Relaxed structures: amorphous Sb27In15Se58

A learned potential made each cell by melting and quenching, and DFT then relaxed it at 0 K.

A cell of the glass, with its volume free (15 In, 27 Sb and 58 Se atoms), relaxed in r2SCAN+rVV10:
100
Lattice="14.3045 0 0 0 14.3045 0 0 0 14.3045" pbc="T T T"
Se 2.607 12.696 0.043
Se 3.024 4.053 0.246
Sb 4.451 10.85 0.414
Se 8.846 2.953 0.467
Se 12.886 12.813 0.571
Sb 0.159 4.13 0.981
Se 1.176 1.232 1.345
Se 0.599 6.905 1.364
Se 6.527 8.396 1.449
Se 5.069 1.251 1.476
Sb 10.613 1.304 1.544
Se 11.836 4.865 1.736
In 0.845 11.631 1.722
In 5.571 3.827 1.973
Se 2.637 9.554 2.088
Sb 11.156 10.726 2.418
Se 8.505 14.083 2.366
Se 5.441 12.076 2.503
Se 10.246 8.327 2.802
Sb 7.249 10.256 3.114
Se 4.257 5.654 3.31
Se 13.522 10.093 3.297
In 13.261 6.329 3.397
Se 0.858 4.32 3.546
Sb 11.158 3.163 3.823
Se 7.54 3.368 3.778
Se 1.674 12.891 4.019
Sb 6.918 0.925 4.205
Sb 13.909 2.102 4.345
Sb 6.497 6.395 4.27
Sb 3.335 10.708 4.349
Se 12.419 13.753 4.359
In 10.066 12.49 4.585
Se 5.838 8.897 4.858
Sb 10.168 7.949 5.436
Sb 13.937 11.927 5.379
Se 1.546 9.162 5.633
Se 12.614 7.121 5.737
Se 6.683 12.13 5.932
Se 3.285 1.821 6.024
Sb 8.675 0.1 6.336
Se 2.118 5.703 6.34
Se 10.488 10.358 6.342
Se 10.285 2.223 6.507
Se 13.849 3.128 6.734
Sb 3.531 7.834 6.729
Se 6.028 5.849 6.828
In 4.223 3.91 7.25
Se 3.54 11.472 7.465
Se 0.115 13.865 7.496
Sb 4.92 13.69 7.665
In 12.288 1.211 7.982
Sb 8.157 11.377 7.963
In 1.602 1.808 8.084
Se 6.45 2.368 8.119
Se 6.965 9.082 8.199
Sb 8.136 4.304 8.255
In 1.04 5.767 8.738
Se 10.146 7.261 8.659
Se 12.773 5.197 8.867
Se 10.677 13.578 8.882
Sb 12.423 11.731 9.08
Se 0.184 8.358 9.236
Se 3.689 7.682 9.399
Sb 1.712 12.242 9.374
Se 2.72 3.89 9.558
In 4.978 10.124 9.633
Se 6.328 12.624 9.68
Se 3.063 0.124 9.798
Se 13.747 1.874 10.224
Se 6.754 5.516 10.205
Sb 12.164 7.426 10.271
Sb 8.104 0.968 10.388
Se 9.67 3.118 10.359
In 8.199 7.741 10.363
Se 10.94 10.191 10.642
Se 13.672 12.698 11.176
Sb 12.572 3.918 11.286
In 1.904 8.65 11.3
Se 3.167 10.982 11.36
Se 6.683 9.219 11.918
Se 6.359 2.115 11.984
Sb 8.216 11.824 12.014
In 8.098 4.289 12.312
Se 0.27 5.502 12.265
Se 9.48 14.2 12.501
Sb 4.218 5.362 12.581
Se 9.627 6.656 12.601
In 12.211 11.14 12.806
Se 14.255 9.45 13.24
Se 3.264 7.612 13.324
Se 6.176 12.777 13.303
Sb 14.154 0.392 13.43
Se 12.372 2.205 13.629
Sb 13.128 7.153 13.765
In 8.327 8.492 13.918
Sb 3.203 1.435 13.984
In 7.384 0.737 14.15
Se 9.659 10.83 14.08
Se 6.361 5.362 14.156

A cell of the glass, with its volume free (15 In, 27 Sb and 58 Se atoms), relaxed in r2SCAN+rVV10:
100
Lattice="14.4007 0 0 0 14.4007 0 0 0 14.4007" pbc="T T T"
In 2.952 13.033 0.002
Se 12.404 2.262 0.197
Se 4.244 6.865 0.261
Se 0.795 11.476 0.452
Sb 13.955 0.168 0.747
In 11.397 12.043 0.662
Se 0.948 4.771 0.875
Se 8.659 10.871 1.047
Sb 2.626 2.833 1.242
Se 8.533 2.962 1.166
Sb 6.512 6.233 1.327
Se 12.036 5.847 1.563
Sb 3.819 9.099 1.576
Sb 10.234 1.048 1.685
In 5.901 0.329 1.925
Se 12.168 9.424 2.253
Se 3.869 13.222 2.449
Sb 13.478 3.694 2.471
Sb 9.539 9.01 2.58
Sb 9.861 5.134 2.858
Se 1.238 7.731 3.046
Se 1.353 1.913 3.239
Sb 6.198 8.526 3.172
Se 8.133 14.063 3.188
Se 5.468 2.495 3.406
Se 10.754 3.007 3.934
In 12.941 7.314 3.851
Se 0.958 11.508 3.854
Se 12.106 13.713 4.104
In 12.762 11.216 4.153
Sb 2.053 5.679 4.486
Se 5.29 6.575 4.615
In 3.586 0.787 4.822
Sb 7.579 1.718 4.783
Se 9.855 10.374 4.762
Se 13.924 5.065 4.913
Se 10.417 6.71 5.038
In 1.696 9.364 5.143
Sb 0.178 14.002 5.308
Se 4.152 10.118 5.646
Se 13.31 9.168 5.871
Sb 7.617 11.005 5.971
Se 6.323 0.159 6.438
Se 13.991 1.956 6.57
Sb 11.03 4.686 6.641
Se 3.438 3.158 6.672
Se 1.942 7.079 6.695
Sb 4.63 7.918 6.916
Se 2.534 13.537 7.094
Se 10.296 1.46 7.169
Se 13.351 12.603 7.218
Se 7.383 8.837 7.406
Sb 11.404 8.699 7.731
Se 8.741 4.996 7.823
Se 9.249 11.794 7.85
In 8.428 14.236 8.026
In 1.804 1.588 8.09
Se 12.518 6.377 8.22
In 12.575 0.593 8.428
Sb 5.423 2.87 8.355
Se 5.289 12.153 8.71
Sb 0.955 12.469 8.964
Se 2.885 9.455 9.201
In 9.448 3.003 9.344
Se 5.033 5.348 9.356
Se 13.013 9.836 9.419
Se 1.169 4.165 9.468
Se 12.213 3.124 9.622
In 6.987 10.348 9.594
Se 0.419 0.4 10.041
Se 4.008 1.47 10.039
Se 11.087 13.45 10.106
Sb 1.394 7.587 10.199
Se 7.869 1.116 10.252
Se 9.672 8.196 10.398
In 11.354 6.209 10.644
Sb 5.453 13.672 10.792
Sb 3.049 5.246 11.008
Sb 10.938 10.49 10.953
Se 5.825 8.517 11.255
Sb 13.975 3.578 11.511
Se 9.671 4.395 11.748
Sb 7.489 5.929 11.723
Se 8.052 11.569 11.666
Se 3.105 12.634 11.722
In 3.731 10.002 11.757
Sb 11.109 0.68 12.136
Se 13.357 5.984 12.265
Sb 0.076 10.842 12.448
Se 1.608 8.599 12.691
Se 13.159 13.616 12.834
Se 5.982 4.25 13.015
Sb 7.682 2.209 13.194
Se 12.196 9.755 13.176
In 7.293 9.688 13.323
Se 5.606 0.756 13.808
Se 1.691 1.084 13.835
Se 9.395 14.012 13.813
Se 8.303 7.245 13.986
Se 4.97 10.699 14.235

A cell of the glass, with its volume free (15 In, 27 Sb and 58 Se atoms), relaxed in r2SCAN+rVV10:
100
Lattice="14.3366 0 0 0 14.3366 0 0 0 14.3366" pbc="T T T"
Se 8.091 14.077 0.036
In 5.389 4.814 0.119
In 9.345 8.132 0.237
Se 0.227 4.004 0.785
In 7.129 11.381 0.865
Sb 13.207 13.355 0.907
In 9.102 2.047 1.017
Se 0.651 7.838 1.125
Se 6.497 2.913 1.483
Sb 2.541 13.541 1.482
Se 11.806 1.109 1.643
In 12.977 5.981 1.574
Se 3.644 5.894 1.773
Se 5.856 9.037 2.002
Se 10.425 4.145 2.185
Se 1.825 11.157 2.427
Sb 8.278 5.514 2.526
Se 4.891 14.082 2.504
Se 9.413 7.9 2.866
Sb 3.054 3.615 2.964
Se 8.557 11.697 3.031
Se 12.507 11.973 3.035
Se 1.002 0.35 3.318
In 3.899 9.96 3.426
Se 8.484 0.911 3.684
Sb 14.117 8.987 3.843
Se 0.782 4.1 4.136
Se 12.752 6.823 4.055
In 7.422 9.546 4.079
In 6.754 13.18 4.371
In 11.231 0.167 4.475
Se 2.281 8.099 4.558
Sb 0.36 12.445 4.557
Se 4.625 3.988 5.036
Se 5.349 11.024 5.329
Sb 3.555 1.087 5.38
Se 11.777 3.07 5.368
Sb 7.674 2.366 5.795
Se 9.082 5.593 5.911
Sb 10.444 8.037 5.995
Sb 0.928 6.041 6.105
In 14.209 2.48 6.202
Se 9.059 12.96 6.344
Se 5.922 0.458 6.427
Se 5.122 7.156 6.446
Se 8.18 9.213 6.592
Se 11.936 10.593 6.618
Se 2.913 13.015 6.569
Se 13.522 14.211 6.629
Sb 1.983 9.858 6.95
Sb 3.488 5.059 7.186
In 11.412 4.768 7.333
Se 2.36 2.219 7.377
Sb 9.682 1.005 7.53
In 7.189 6.035 7.712
Se 14.06 4.504 8.034
Sb 9.853 11.247 8.147
Se 6.168 3.61 8.246
Sb 4.673 9.284 8.199
Se 0.903 7.915 8.3
Sb 1.198 13.807 8.331
Se 11.164 7.265 8.395
In 13.01 9.294 8.647
Se 0.712 11.288 9.002
Se 10.38 3.302 9.242
Se 7.779 0.732 9.336
Se 11.061 13.284 9.506
Se 3.77 7.505 9.925
Se 7.905 7.031 9.977
Se 7.267 11.926 10.045
Sb 13.86 2.531 10.345
Se 3.775 11.291 10.355
Sb 7.027 3.118 10.657
Se 1.959 3.361 10.806
Se 11.96 9.901 10.998
Sb 9.031 13.571 11.168
Se 5.401 1.106 11.464
Sb 10.297 4.635 11.483
Sb 13.206 12.162 11.518
Se 12.959 4.626 11.61
Sb 5.83 7.285 11.575
In 2.368 9.525 11.698
Se 0.366 7.735 11.752
Sb 5.87 10.624 11.796
Sb 2.696 1.139 11.924
Se 4.929 4.783 11.884
Se 13.976 1.002 12.635
Se 9.69 2.361 12.652
Se 0.834 11.263 13.142
Se 8.616 10.241 13.359
Sb 1.954 6.371 13.621
Sb 13.401 9.099 13.617
Se 11.537 12.261 13.594
Se 3.699 8.375 13.662
Se 11.536 6.881 13.792
Se 5.031 12.163 13.782
Sb 12.6 2.824 13.96
Se 7.852 5.951 14.248
In 5.693 0.753 14.293
Se 3.217 1.902 14.332

A cell of the glass, with its volume free (15 In, 27 Sb and 58 Se atoms), relaxed in r2SCAN+rVV10:
100
Lattice="14.4749 0 0 0 14.4749 0 0 0 14.4749" pbc="T T T"
Sb 1.594 7.41 0.077
Sb 12.135 9.572 0.1
Se 4.165 6.847 0.321
Se 11.66 12.86 0.545
Sb 0.389 14.009 0.809
In 0.608 3.754 0.903
Se 12.902 7.19 0.851
Se 8.056 13.355 0.909
Se 9.211 6.042 1.115
Se 3.777 3.016 1.375
Sb 9.911 3.571 1.73
Se 2.723 13.654 1.812
In 4.597 9.154 1.896
Se 1.978 9.638 1.893
In 6.195 2.196 2.211
Se 10.482 9.621 2.162
Se 1.091 5.915 2.59
Se 6.844 8.076 2.644
Sb 10.035 13.135 2.581
In 11.025 6.955 2.945
Se 0.1 2.136 3.032
Se 11.134 0.973 3.131
Sb 3.54 5.467 3.307
Se 11.704 4.42 3.356
Se 5.295 11.435 3.398
In 2.643 1.363 3.488
Se 7.927 3.587 3.597
Se 14.249 11.864 3.589
Se 5.152 0.509 3.953
In 12.226 10.383 3.988
Sb 7.52 10.105 4.056
Se 3.992 7.595 4.758
Se 12.774 7.923 4.866
In 9.492 1.789 4.993
Sb 0.103 3.934 5.032
Se 9.148 7.457 5.039
Se 2.738 3.715 5.23
Sb 1.597 8.373 5.428
Sb 13.741 13.662 5.455
Se 1.856 14.01 5.561
Se 8.253 14.072 5.556
In 4.646 10.981 5.873
Se 10.563 11.023 5.921
Sb 6.202 1.039 6.43
Se 6.748 9.644 6.554
In 8.492 5.478 6.665
Sb 10.951 8.54 6.728
Se 13.746 2.244 6.811
Se 10.173 3.502 6.795
Se 2.296 10.507 6.755
Se 6.02 4.779 6.962
Se 4.988 13.269 7.353
In 1.483 1.158 7.617
Se 13.803 11.91 7.57
Se 3.747 2.272 8.03
Sb 4.98 6.802 8.2
Sb 1.67 7.63 8.242
Se 0.696 5.165 8.317
Se 10.898 0.293 8.46
Se 13.698 8.665 8.462
In 11.307 12.225 8.525
Sb 7.301 12.712 8.562
Sb 12.808 6.151 8.88
Se 9.274 6.229 9.112
Se 7.146 0.719 9.369
Se 9.741 10.335 9.429
Sb 7.197 8.16 9.607
Sb 9.256 3.658 9.742
In 4.52 0.648 9.918
Se 0.913 0.334 10.05
Se 11.774 3.452 10.037
Se 5.003 9.816 10.039
Sb 0.401 12.318 10.072
Se 4.001 5.883 10.488
Sb 12.025 0.62 10.771
Sb 5.713 3.991 10.889
Sb 11.599 9.164 10.878
Sb 6.288 11.792 11.138
Se 12.452 12.396 11.102
Se 4.063 13.062 11.413
Se 13.098 6.511 11.508
Se 3.724 2.521 11.723
Sb 14.076 4.069 11.918
Se 7.082 7.405 12.095
Se 2.054 8.873 12.237
Se 9.908 0.695 12.378
Se 9.267 4.189 12.451
In 4.68 8.424 12.49
Se 10.179 8.678 13.016
Se 1.739 4.954 13.223
Sb 9.643 12.801 13.338
Se 0.539 12.244 13.383
Sb 6.848 4.611 13.47
In 11.065 6.033 13.545
Se 1.205 1.522 13.74
Sb 3.899 1.08 14.023
Se 12.681 3.649 14.089
Se 5.138 10.61 14.109
In 2.542 10.811 14.059
Se 6.924 1.96 14.182

A cell of the glass, with its volume free (15 In, 27 Sb and 58 Se atoms), relaxed in r2SCAN+rVV10:
100
Lattice="14.2619 0 0 0 14.2619 0 0 0 14.2619" pbc="T T T"
Se 9.978 9.288 0.061
Se 5.142 4.572 0.431
Se 1.239 12.385 0.619
Sb 13.223 3.858 0.848
Sb 12.486 9.131 0.838
In 2.796 6.072 0.859
Se 6.961 0.77 1.036
Se 2.949 1.578 1.071
Se 8.676 6.257 1.165
Se 1.1 8.17 1.214
Sb 8.997 3.689 1.412
Sb 5.911 8.614 1.626
Se 4.126 10.506 1.562
Se 11.792 11.904 1.563
Se 13.711 1.244 1.864
Sb 3.278 13.398 2.047
In 5.329 2.506 2.217
Se 0.883 4.732 2.425
Se 9.814 0.486 2.68
Se 11.333 4.14 2.772
Se 4.357 6.99 3.016
Sb 13.796 12.545 3.116
In 1.522 2.243 3.426
Se 7.327 3.844 3.479
Sb 2.393 8.904 3.459
Sb 11.912 8.841 3.711
Se 7.246 9.668 3.696
Sb 10.181 12.382 3.795
Sb 11.752 1.696 4.072
Se 5.813 13.441 4.054
Se 14.081 10.165 4.34
Se 3.883 3.055 4.413
Se 2.083 13.927 4.416
Sb 13.127 6.264 4.684
Se 1.477 6.704 4.884
Sb 7.958 1.066 5.014
Se 9.377 6.36 5.124
Se 12.17 13.209 5.272
In 7.221 7.808 5.512
Se 14.24 2.981 5.554
Sb 6.544 11.738 5.839
In 4.395 0.846 5.874
Se 10.021 2.427 6.06
Se 4.054 9.355 6.092
In 7.908 4.374 6.333
Se 5.638 5.922 6.39
Se 8.723 13.133 6.357
Se 10.802 9.801 6.483
Sb 0.447 0.889 6.955
Sb 2.668 11.385 6.985
Se 6.563 2.018 7.106
Se 12.53 6.096 7.232
Sb 2.735 7.343 7.3
In 10.138 7.377 7.557
Se 4.72 12.923 7.614
Se 0.6 8.854 7.839
Se 7.75 8.825 7.934
Se 2.686 1.783 8.026
Sb 11.998 10.491 8.625
Sb 11.109 3.633 8.696
Se 8.879 5.186 8.786
Se 13.189 1.522 8.992
Sb 6.453 6.84 9.07
Se 1.337 5.179 9.322
Se 10.326 12.373 9.36
Sb 0.334 12.699 9.353
Se 9.682 1.519 9.619
Se 4.169 8.276 9.599
In 13.643 7.05 9.708
Sb 1.97 10.283 9.674
Sb 2.929 14.052 9.846
Se 11.26 8.417 10.004
Se 6.93 11.682 10.131
Se 4.794 4.529 10.794
Se 12.104 4.983 10.817
In 14.217 3.323 10.877
In 11.513 0.028 10.97
In 2.763 6.487 11.232
Se 5.785 0.642 11.585
Se 7.546 7.646 11.61
Sb 9.038 11.446 11.626
Se 1.743 1.336 11.665
Se 13.47 12.515 11.735
Se 0.766 8.206 11.802
Sb 5.625 10.136 11.791
In 8.248 1.452 11.86
Se 3.375 11.629 12.034
In 6.643 5.379 12.521
Se 12.506 1.935 12.636
Se 8.764 3.855 12.636
Sb 3.82 3.001 12.806
Se 9.67 13.707 12.911
Se 1.648 4.578 13.038
Sb 10.104 6.887 13.301
Se 4.171 7.629 13.336
In 0.058 0.182 13.537
In 2.478 9.689 13.704
Se 7.002 11.432 13.788
Sb 5.429 13.583 13.816
Se 12.566 6.517 14.222
